Relaxed point defects in AgZr5Hg2 (I4/mmm)

Each is one defect in a periodic cell, named by the atoms that it adds and removes. Nearby atoms may have rearranged, and its site needn't be the most stable one. Unless it was free, the lattice is the bulk crystal's, which may come from another functional.

One Hg vacancy (Ag6Hg11Zr30, net moment 1.7 μB), relaxed in r2SCAN:
47
Lattice="-6.289 0 8.5471 -6.289 0 -8.5471 3.1445 -9.4335 4.2736" pbc="T T T"
Zr -4.683 -4.711 -6.363
Zr -4.717 -1.572 -6.41
Hg -6.304 -3.135 -4.278
Ag -3.145 -3.109 -4.274
Zr -4.692 -7.865 -2.186
Zr -1.606 -7.867 -2.184
Zr -4.692 -4.713 -2.186
Zr -1.606 -4.711 -2.184
Zr -7.854 -4.72 -2.14
Zr -7.861 -1.572 -2.137
Zr -4.726 -1.578 -2.134
Zr -1.572 -1.572 -2.137
Hg -6.289 -9.41 0
Zr -3.142 -9.422 -0.007
Hg 0 -9.413 0
Ag -6.289 -6.289 0
Hg -3.149 -6.289 -0.027
Ag 0 -6.289 0
Zr -9.436 -3.156 0.007
Hg -6.289 -3.168 0
Zr -3.142 -3.156 -0.007
Hg 0 -3.165 0
Hg -9.419 -0.01 0.004
Hg -3.159 -0.01 -0.004
Ag 0 -0.035 0
Zr -4.724 -7.858 2.14
Zr -1.565 -7.856 2.135
Zr -4.724 -4.72 2.14
Zr -1.565 -4.722 2.135
Zr -7.852 -1.578 2.134
Zr -4.717 -1.572 2.137
Zr -1.581 -1.567 2.139
Zr -7.887 -7.865 2.186
Zr 1.606 -7.867 2.184
Zr -7.887 -4.713 2.186
Ag -3.145 -9.428 4.274
Zr -6.309 -6.289 4.279
Hg -3.145 -6.289 4.274
Zr 0.02 -6.289 4.268
Hg -6.274 -3.135 4.278
Ag -3.145 -3.15 4.274
Zr -4.724 -7.856 6.412
Zr -1.565 -7.858 6.407
Zr -4.724 -4.722 6.412
Zr -4.708 -1.567 6.408
Zr -3.147 -9.422 8.554
Hg -3.14 -6.289 8.575
